Relaxed structures: amorphous Hf67Sc33 oxynitride with 23% N

A learned potential made each cell by melting and quenching, and DFT then relaxed it at 0 K.

A cell of the glass, with its volume free (Hf25N14O47Sc12), relaxed in r2SCAN+rVV10:
98
Lattice="10.6838 0 0 0 10.6838 0 0 0 10.6838" pbc="T T T"
Sc 7.638 9.753 0.101
Hf 0.09 9.676 0.158
N 2.285 6.614 0.486
Hf 4.531 10.535 0.491
N 2.797 3.3 0.651
Hf 6.701 4.912 0.73
O 0.151 2.987 0.798
N 5.484 6.464 1.013
Hf 9.389 6.598 1.041
N 1.354 0.325 1.139
O 5.393 3.39 1.078
N 3.927 8.73 1.227
O 9.256 10.66 1.215
Hf 1.526 4.855 1.274
N 6.234 10.072 1.521
Hf 9.261 1.97 1.589
N 8.03 8.09 1.684
O 0.188 8.355 1.729
O 8.189 4.993 2.095
N 4.125 1.041 2.263
Sc 2.394 7.864 2.348
Hf 5.868 8.087 2.328
Hf 3.93 3.138 2.456
O 0.08 5.754 2.501
O 7.522 2.317 2.571
O 2.997 5.013 2.868
Hf 1.981 0.654 3.011
Sc 9.223 9.258 2.978
Hf 6.228 0.705 3.111
O 10.442 2.043 3.222
O 4.071 7.551 3.576
O 2.438 2.452 3.835
Sc 7.531 4.025 3.818
O 2.562 9.577 3.764
O 5.417 3.93 3.859
O 6.444 6.677 3.997
O 0.258 10.414 4.027
N 8.11 0.023 4.121
O 5.675 9.589 4.09
Sc 4.43 5.71 4.193
Hf 0.005 6.132 4.388
O 1.595 7.313 4.614
N 9.596 7.924 4.661
Hf 9.635 1.217 4.811
O 5.834 1.505 5.005
O 8.768 5.349 5.022
Hf 4.058 9.01 5.095
O 8.471 2.844 5.157
Hf 7.851 7.153 5.341
O 0.588 4.578 5.431
Hf 0.788 9.013 5.384
Sc 1.923 3.131 5.627
O 3.47 4.645 5.755
Sc 7.011 0.078 5.905
Sc 5.029 3.031 6.013
O 0.145 2.051 6.342
O 4.639 7.459 6.322
N 2.506 9.74 6.442
O 3.29 2.021 6.529
Sc 9.616 3.989 6.458
O 7.444 8.824 6.566
O 10.021 10.024 6.572
O 5.194 10.094 6.684
O 5.881 4.834 6.769
O 8.391 6.674 7.327
O 8.19 1.021 7.406
Hf 4.085 5.706 7.399
O 0.443 7.938 7.517
Sc 3.992 0.661 7.756
O 5.417 2.172 7.904
Hf 10.358 0.768 8.002
O 8.363 3.695 8.048
O 0.007 4.968 8.042
Hf 5.714 8.522 7.961
Hf 9.089 8.536 7.974
Hf 2.223 8.97 8.218
Sc 7.182 5.369 8.329
O 2.72 6.924 8.452
O 3.458 4.358 8.705
O 5.424 6.623 8.739
Hf 7.221 2.052 8.865
O 0.306 2.377 8.998
Hf 0.795 6.393 9.11
N 4.157 9.241 9.127
N 1.189 10.486 9.134
O 7.331 8.574 9.152
O 9.289 10.245 9.348
O 6.257 3.959 9.553
O 3.557 1.318 9.738
Sc 9.784 3.912 9.673
O 6.288 0.569 9.896
Hf 4.387 3.171 9.922
O 10.086 7.829 9.85
O 8.146 5.684 10.193
Hf 1.597 1.793 10.457
O 8.408 2.5 10.48
Hf 4.043 7.288 10.453
N 0.039 5.377 10.649

A cell of the glass, with its volume free (Hf25N14O47Sc12), relaxed in r2SCAN+rVV10:
98
Lattice="10.6923 0 0 0 10.6923 0 0 0 10.6923" pbc="T T T"
O 0.236 0.001 0.034
O 3.864 0.184 0.196
O 8.947 7.094 0.256
O 4.08 7.501 0.272
Sc 8.291 2.707 0.356
N 4.507 3.366 0.407
O 1.965 2.56 0.455
N 2.214 5.366 0.53
N 1.188 8.225 0.822
Hf 9.923 8.985 0.98
Sc 6.128 10.622 0.963
O 10.369 5.195 1.21
O 7.547 4.364 1.358
Hf 0.541 1.445 1.499
Hf 3.082 9.505 1.58
O 7.854 9.658 1.72
O 6.789 7.175 1.769
N 6.723 1.649 2.042
Hf 5.842 3.504 2.043
Hf 2.797 3.891 2.004
O 4.634 5.264 2.003
Hf 8.564 5.988 2.016
O 9.455 2.267 2.183
Hf 1.038 6.589 2.173
Sc 4.765 7.273 2.252
N 5.065 9.437 2.36
O 10.243 10.445 2.481
O 9.822 7.609 2.556
N 2.077 0.114 2.708
O 2.8 7.807 2.788
Sc 8.42 0.626 2.954
N 1.246 2.785 3.083
O 4.116 2.656 3.162
O 2.23 5.333 3.353
Sc 7.012 8.616 3.383
O 9.693 5.169 3.704
Sc 0.8 9.557 3.926
Hf 10.149 3.263 3.954
O 6.334 3.844 4.042
O 7.709 6.675 4.009
Hf 2.57 1.513 4.173
O 6.911 10.635 4.23
N 4.934 7.307 4.329
O 0.876 7.431 4.262
Hf 5.915 1.676 4.404
O 9.017 1.639 4.718
Hf 2.868 6.722 4.741
Sc 9.604 7.165 4.716
O 9.512 9.265 4.778
N 4.275 0.619 4.985
Hf 6.115 5.638 4.976
Hf 4.81 9.289 5.188
N 0.985 0.474 5.481
O 4.208 5.234 5.618
O 2.814 8.717 5.589
O 6.691 8.573 5.705
O 0.048 3.605 5.879
O 2.835 2.738 5.987
Hf 9.521 0.128 6.059
O 6.155 2.014 6.386
O 1.856 5.904 6.377
O 6.843 5.198 6.732
O 9.723 6.78 6.68
Sc 4.287 1.434 6.957
Hf 1.114 2.201 7.007
Hf 0.176 5.188 7.222
Hf 1.813 9.703 7.163
O 4.905 9.781 7.18
Hf 3.249 4.599 7.264
O 7.98 10.685 7.492
O 9.994 1.563 7.619
Sc 6.834 9.04 7.579
N 10.521 9.534 7.645
O 2.456 0.848 8.008
Sc 6.926 1.685 8.301
O 4.201 3.172 8.283
N 1.451 3.792 8.291
O 7.76 7.364 8.423
Hf 7.513 5.188 8.539
Hf 9.796 7.77 8.527
O 9.431 4.725 8.699
N 2.619 8.821 8.73
O 3.571 5.906 8.758
O 5.144 1.022 8.893
N 0.552 6.404 9.022
Hf 9.672 0.358 9.223
Sc 4.321 9.774 9.166
O 7.21 3.356 9.303
O 6.158 9.303 9.743
O 9.011 9.214 9.833
Hf 3.581 2.082 9.906
Hf 2.177 7.274 9.903
O 6.27 5.915 9.968
O 7.928 0.972 10.067
Hf 0.53 4.434 10.164
O 10.194 2.547 10.423
Hf 4.41 5.393 10.51
Sc 7.117 7.733 10.497

A cell of the glass, with its volume free (Hf26N15O49Sc13), relaxed in r2SCAN+rVV10:
103
Lattice="10.9011 0 0 0 10.9011 0 0 0 10.9011" pbc="T T T"
O 3.892 2.073 0.017
Sc 6.051 8.774 0.07
O 9.532 0.746 0.475
Sc 0.013 5.106 0.629
O 6.337 10.834 0.723
Sc 3.864 5.96 0.837
O 10.517 9.054 0.808
O 5.716 6.964 0.912
O 4.11 9.049 0.926
O 7.852 8.749 1.124
Hf 0.516 10.887 1.086
Hf 2.668 3.14 1.333
N 1.999 5.073 1.292
O 1.039 1.816 1.742
Hf 6.527 3.505 1.697
O 4.595 4.23 1.655
Sc 8.042 10.748 1.787
O 7.515 5.128 2.225
O 10.272 6.499 2.231
O 1.758 9.782 2.22
N 8.061 2.103 2.429
O 10.586 4.073 2.584
Hf 0.114 8.319 2.645
Hf 10.174 2.125 2.8
Sc 6.278 6.771 2.795
O 1.799 7.361 2.81
Hf 3.398 8.636 2.778
O 10.131 10.763 2.8
O 4.104 6.725 2.888
Sc 1.511 5.339 3.24
O 5.586 2.693 3.31
O 2.561 3.474 3.344
Hf 9.123 5.198 3.515
O 5.515 8.529 3.766
O 7.85 10.607 3.847
O 8.238 6.901 4.246
Hf 7.178 1.87 4.324
Hf 4.265 3.799 4.405
N 5.617 5.467 4.625
O 5.599 0.527 4.715
N 10.629 1.677 4.681
N 10.831 8.799 4.654
O 3.09 8.718 4.757
N 8.361 3.745 4.873
O 10.694 5.771 4.87
Hf 9.817 10.649 4.908
O 2.795 5.459 5.027
Hf 4.313 6.986 5.159
Hf 6.552 9.66 5.166
O 3.313 2.402 5.608
Hf 9.595 7.453 5.671
O 5.877 3 5.848
O 8.293 0.996 6.016
Hf 1.423 1.727 5.993
Hf 6.955 4.815 6.059
Hf 1.657 9.044 6.145
O 8.469 9.209 6.111
O 5.759 8.03 6.314
Sc 9.342 2.689 6.439
Hf 4.81 1.188 6.478
Hf 1.226 5.213 6.492
N 0.486 10.737 6.457
O 3.298 10.706 6.506
N 0.406 3.38 6.586
O 0.537 7.4 6.823
O 3.296 7.404 6.941
O 8.349 6.406 7.021
N 6.021 10.482 7.062
Sc 4.424 9.308 7.574
N 5.764 5.555 7.7
O 7.981 3.784 7.846
Sc 7.91 10.706 7.83
N 2.617 4.609 7.898
O 1.84 1.696 8.142
Hf 6.811 7.364 8.092
O 0.083 5.411 8.204
O 4.929 2.257 8.343
O 1.995 9.206 8.262
Hf 0.503 0.008 8.507
N 9.944 1.47 8.515
Hf 3.852 6.119 8.545
Sc 0.356 3.297 8.78
Sc 6.155 3.863 8.88
Hf 0.748 7.335 8.937
Sc 9.097 5.37 9.01
O 10.357 9.122 8.989
O 7.24 1.069 9.138
Hf 3.185 3.034 9.133
O 5.077 7.91 9.102
O 7.578 9.087 9.161
O 4.415 10.337 9.412
O 7.711 6.633 9.745
O 4.403 4.665 9.918
N 2.558 7.157 9.973
Hf 8.745 2.072 10.087
Sc 5.481 0.994 10.188
N 9.745 3.84 10.241
Hf 2.969 9.22 10.194
N 10.305 6.67 10.278
O 1.586 10.712 10.327
O 1.604 3.305 10.368
Hf 9.074 8.267 10.442
O 6.789 3.017 10.669

A cell of the glass, with its volume free (Hf25N14O47Sc12), relaxed in r2SCAN+rVV10:
98
Lattice="10.8734 0 0 0 10.8734 0 0 0 10.8734" pbc="T T T"
O 8.359 0.661 0.056
O 3.134 3.343 0.159
Hf 8.935 7.301 0.383
N 6.129 10.144 0.381
O 6.766 7.223 0.638
Sc 6.865 5.074 0.689
N 3.199 10.7 0.686
N 0.798 1.252 0.78
Hf 9.342 2.203 0.826
Hf 3.336 8.527 0.963
Sc 1.38 3.277 1.125
O 2.826 6.498 1.122
Hf 4.906 0.856 1.226
O 7.645 3.22 1.289
O 10.664 6.745 1.392
Sc 4.013 4.66 1.544
O 9.385 9.068 1.49
Hf 7.804 10.392 1.659
O 4.752 2.729 2.245
O 10.355 3.421 2.243
Hf 1.877 0.259 2.36
O 8.338 6.593 2.516
N 1.864 9.079 2.542
O 6.483 0.867 2.579
O 9.09 1.015 2.613
N 5.874 5.137 2.591
O 4.552 8.196 2.609
Hf 10.834 8.316 2.716
N 2.515 3.809 2.857
Sc 6.386 7.144 3.031
Hf 6.573 3.197 3.064
O 3.719 0.612 3.251
O 7.058 9.299 3.315
Hf 9.545 5.299 3.36
O 0.448 6.563 3.8
O 0.888 1.142 3.898
O 8.403 3.685 3.923
Hf 10.043 2.143 3.968
Hf 1.793 5.023 4.231
Hf 3.166 8.247 4.152
Sc 5.601 10.799 4.197
Hf 3.713 2.429 4.327
N 9.954 8.979 4.408
O 0.098 3.891 4.597
N 5.731 2.294 4.837
O 3.192 6.375 4.833
Hf 8.072 9.133 5.121
O 1.621 8.787 5.226
O 4.353 9.417 5.249
N 9.239 5.99 5.323
N 6.683 7.533 5.384
O 2.712 3.84 5.615
Hf 10.766 7.664 5.826
N 6.819 10.647 5.836
N 3.228 1.168 6.052
O 9.156 2.39 6.068
Hf 10.014 4.363 6.343
Hf 7.061 1.72 6.428
O 0.889 5.753 6.355
Sc 1.676 10.444 6.372
O 0.613 1.147 6.837
Hf 5.484 8.535 6.78
Hf 7.891 6.617 6.865
N 9.024 8.263 6.943
Hf 2.804 5.736 7.078
Sc 2.078 2.623 7.171
O 3.815 7.493 7.176
O 0.753 8.614 7.508
Hf 4.274 0.618 7.685
O 8.701 4.942 7.788
O 0.24 3.503 7.857
O 8.224 0.814 8.01
N 5.746 2.008 7.981
O 3.456 4.116 7.99
Hf 10.016 1.58 8.171
O 6.432 7.341 8.172
O 2.726 10.189 8.155
O 5.633 9.947 8.356
Sc 2.576 8.262 8.7
Sc 10.004 8.869 8.723
O 2.058 6.338 8.813
O 2.94 1.654 8.928
O 10.78 10.848 9.144
Sc 9.977 4.753 9.444
Sc 6.84 0.637 9.531
Hf 4.439 3.255 9.531
O 10.294 7.028 9.659
O 9.551 2.764 9.778
O 8.267 8.719 9.865
Hf 6.2 8.459 9.992
Hf 1.769 0.176 10.103
O 4.201 8.135 10.057
O 1.623 8.822 10.441
O 5.539 1.843 10.539
O 5.25 4.756 10.534
O 0.631 4.595 10.715
O 8.622 5.356 10.737
Sc 1.201 6.472 10.748

A cell of the glass, with its volume free (Hf26N15O49Sc13), relaxed in r2SCAN+rVV10:
103
Lattice="10.8658 0 0 0 10.8658 0 0 0 10.8658" pbc="T T T"
Hf 8.425 1.923 0.094
O 3.685 3.319 0.195
Sc 1.888 8.166 0.223
Hf 2.364 0.605 0.336
Sc 1.632 3.697 0.344
Hf 10.26 6.104 0.355
O 6.134 5.95 0.546
Hf 7.93 9.105 0.451
O 9.082 10.69 0.481
Sc 5.129 2.006 0.673
N 8.312 3.985 0.747
O 3.973 7.555 1.014
O 6.809 1.113 1.308
Hf 4.23 5.318 1.339
N 8.903 7.464 1.33
Hf 4.772 9.368 1.402
O 0.917 6.886 1.478
O 2.692 9.723 1.468
O 1.574 2.025 1.57
O 10.79 4.529 1.627
O 3.958 0.916 2.088
O 9.289 1.821 2.141
O 2.552 4.486 2.133
Hf 7.163 6.762 2.22
O 5.049 3.571 2.347
N 6.611 8.896 2.26
Hf 9.041 3.806 2.638
O 0.63 9.716 2.983
Sc 10.68 0.682 3.131
Hf 7.584 0.898 3.102
Hf 3.12 2.604 3.079
Sc 1.003 5.467 3.13
O 5.192 6.111 3.116
N 7.819 5.286 3.392
Sc 9.807 8.548 3.418
O 8.937 10.352 3.362
O 4.317 9.036 3.585
Hf 2.478 10.129 3.599
N 7.583 2.711 3.989
O 2.181 6.842 4.008
N 1.823 1.167 4.086
Hf 6.14 4.28 4.137
O 10.512 6.704 4.151
O 7.946 7.736 4.205
O 10.305 4.013 4.283
Hf 6.331 9.005 4.27
O 6.306 0.093 4.504
O 2.197 3.927 4.548
Sc 4.007 6.896 4.622
O 4.562 2.61 4.709
O 10.132 1.324 5.045
Sc 8.829 6.082 5.155
Hf 0.763 2.709 5.327
O 10.456 9 5.354
O 2.214 9.333 5.455
O 4.845 5.251 5.597
Hf 0.978 7.535 5.554
O 5.477 7.824 5.662
Hf 8.551 2.916 5.837
Sc 5.45 1.276 5.949
N 7.394 4.636 6.008
Sc 3.532 3.732 6.215
Sc 0.387 10.517 6.532
O 7.3 1.584 6.623
O 2.829 7.123 6.614
O 2.049 2.28 6.804
O 10.328 3.43 6.775
Hf 6.272 6.292 6.886
O 8.128 7.099 6.923
N 0.221 6.49 7.135
O 4.68 10.75 7.238
Hf 3.47 8.923 7.348
N 4.702 2.611 7.63
O 2.149 10.475 7.706
O 2.854 4.681 7.833
O 10.457 0.952 7.932
O 10.669 9.266 7.947
O 5.351 8.329 8.116
Hf 3.149 1.234 8.238
Hf 9.659 7.504 8.228
Sc 6.783 2.288 8.418
Hf 1.838 6.302 8.517
Hf 10.555 2.917 8.715
N 5.748 5.614 8.733
N 8.504 3.229 8.976
N 2.935 8.067 9.144
Sc 5.755 10.259 9.097
Hf 4.294 4.178 9.201
O 7.248 0.717 9.518
O 8.735 8.98 9.464
Hf 10.203 10.53 9.526
O 1.884 2.077 9.633
O 8.866 6.187 9.616
O 0.491 4.576 9.742
O 0.387 7.254 9.825
Hf 4.805 7.277 9.829
Hf 7.468 4.819 9.999
N 4.162 0.492 10.124
O 6.022 3.218 10.106
O 10.297 1.705 10.35
N 3.292 5.663 10.299
O 1.026 10.11 10.495
N 5.933 8.956 10.61

A cell of the glass, with its volume free (Hf25N14O47Sc12), relaxed in r2SCAN+rVV10:
98
Lattice="10.7247 0 0 0 10.7247 0 0 0 10.7247" pbc="T T T"
Hf 10.368 3.079 0.003
O 4.56 2.701 0.23
O 6.351 9.789 0.22
O 6.61 6.615 0.264
N 1.775 7.4 0.396
O 4.274 8.201 0.384
Hf 10.641 8.377 0.483
N 3.69 0.085 0.594
Sc 8.479 5.632 0.565
O 1.086 10.06 0.574
N 1.481 2.51 0.885
Hf 8.029 0.353 1.023
O 4.176 5.464 1.044
N 9.295 1.857 1.344
O 9.827 4.594 1.693
Hf 2.022 0.792 1.757
Hf 3.124 7.1 1.796
Hf 4.99 9.676 1.829
N 6.251 0.932 2.1
O 6.819 3.983 2.076
Hf 5.94 5.87 2.106
Hf 5.175 2.6 2.23
N 10.433 7.461 2.31
N 8.188 9.571 2.48
O 7.814 6.46 2.589
O 5.27 7.752 2.595
O 2.977 9.048 2.61
Hf 8.876 3.05 2.889
N 3.348 1.775 3.189
Hf 0.197 5.631 3.155
O 2.161 5.977 3.278
Hf 8.841 7.902 3.481
O 1.075 0.363 3.704
O 0.091 3.501 3.684
O 4.937 5.729 3.936
O 5.278 9.948 3.913
Hf 7.347 10.697 4.04
O 5.491 2.931 4.22
N 8.848 1.393 4.325
Hf 2.287 9.28 4.49
Hf 1.603 2.556 4.621
O 8.26 4.118 4.614
O 9.923 6.354 4.695
Sc 5.335 7.884 4.656
Hf 4.438 1.156 4.874
Sc 6.169 4.537 5.147
Sc 10.352 0.046 5.175
Sc 3.166 5.749 5.16
O 0.508 8.795 5.228
O 8.349 9.293 5.164
O 7.02 6.7 5.452
N 3.422 7.804 5.491
O 6.332 0.951 5.619
O 1.805 4.316 5.643
N 3.077 10.527 5.856
Hf 8.89 2.643 6.013
N 0.404 1.852 6.136
O 3.39 2.336 6.102
Sc 8.725 5.59 6.099
O 4.568 4.917 6.346
O 5.717 9.135 6.378
O 7.293 3.89 6.828
Sc 7.382 8.159 6.872
O 9.827 4.168 7.012
Hf 0.161 8.015 7.152
Sc 2.063 1.055 7.349
O 1.143 6.203 7.316
O 9.13 7.21 7.273
Hf 3.862 9.082 7.251
O 10.387 10.097 7.258
Sc 6.45 0.312 7.452
O 8.241 1.454 7.508
Hf 0.966 4.075 7.622
Hf 4.333 3.63 7.824
O 5.517 2.022 8.282
O 7.766 9.634 8.273
O 2.389 10.114 8.394
N 2.555 2.726 8.528
O 6.387 7.44 8.536
O 4.943 10.288 8.637
Hf 9.389 0.252 8.704
O 3.426 7.731 8.716
Sc 7.283 3.246 8.808
O 5.81 4.539 9.021
O 3.411 5.141 9.031
O 10.455 1.848 9.142
O 0.569 8.236 9.09
Sc 1.77 6.449 9.267
Sc 5.007 6.334 9.611
N 0.879 4.573 9.697
O 7.309 1.273 9.944
O 8.611 4.101 10.039
Hf 7.424 8.367 9.966
Hf 5.261 0.916 10.124
Hf 2.716 9.236 10.199
Hf 2.67 3.605 10.393
O 9.075 7.271 10.39
O 9.131 9.846 10.426
